Relaxed surfaces of Sr5Ge2N6 (C2/m)

Miller indices refer to the conventional cell with roughly a = 6.5 Å, b = 10.4 Å, c = 6.8 Å, beta = 102.0°. A slab's termination, or an adsorbate's site, needn't be the most stable one. Unless it was free, the lattice is the bulk crystal's, which may come from another functional.

A (10-1) slab (10 Ge, 30 N and 25 Sr atoms), relaxed in r2SCAN with the first 15 atoms held:
65
Lattice="8.5948 0 0 0 10.5515 0 0 0 28.3536" pbc="T T F"
N 0.795 0 12.762
N 6.833 5.276 13.06
Ge 7.948 0 14.038
N 6.933 1.577 14.093
N 6.933 8.974 14.093
Sr 4.973 0 14.177
Sr 0.675 2.944 14.177
Sr 4.973 3.467 14.177
Sr 4.973 7.085 14.177
Sr 0.675 7.608 14.177
Ge 1.997 0 14.316
N 3.012 1.577 14.261
N 3.012 8.974 14.261
N 3.112 5.276 15.294
N 0.556 0 15.591
N 4.762 0 7.971
Sr 0.338 0 8.36
Sr 4.735 2.621 8.909
Sr 4.735 7.931 8.909
Ge 3.272 0 9.058
N 2.257 1.582 9.077
N 2.257 8.969 9.077
Ge 6.052 0 9.32
N 7.095 1.558 9.259
Sr 0.279 3.251 9.297
Sr 0.279 7.301 9.297
N 7.095 8.993 9.259
N 7.163 5.276 10.217
N 4.599 0 10.714
N 4.632 3.696 11.432
Ge 5.637 5.276 11.38
N 4.632 6.855 11.432
Sr 2.649 1.778 11.623
Sr 2.649 8.773 11.623
Sr 6.882 2.241 11.672
N 0.737 3.715 11.737
N 0.737 6.837 11.737
Sr 6.882 8.311 11.672
Ge 8.292 5.276 11.781
Sr 2.707 5.276 12.101
Sr 7.238 5.276 16.253
N 0.613 3.715 16.616
Ge 1.653 5.276 16.573
N 0.613 6.837 16.616
Sr 7.296 1.778 16.731
Sr 3.063 2.241 16.681
Sr 3.063 8.311 16.681
Sr 7.296 8.773 16.731
N 5.313 3.696 16.921
N 5.313 6.855 16.921
Ge 4.308 5.276 16.974
N 5.346 0 17.639
N 2.782 5.276 18.137
Ge 3.893 0 19.034
N 2.85 1.558 19.095
Sr 1.072 3.251 19.057
Sr 1.072 7.301 19.057
N 2.85 8.993 19.095
Ge 6.673 0 19.296
N 7.688 1.582 19.277
N 7.688 8.969 19.277
Sr 5.21 2.621 19.445
Sr 5.21 7.931 19.445
Sr 1.012 0 19.993
N 5.183 0 20.383
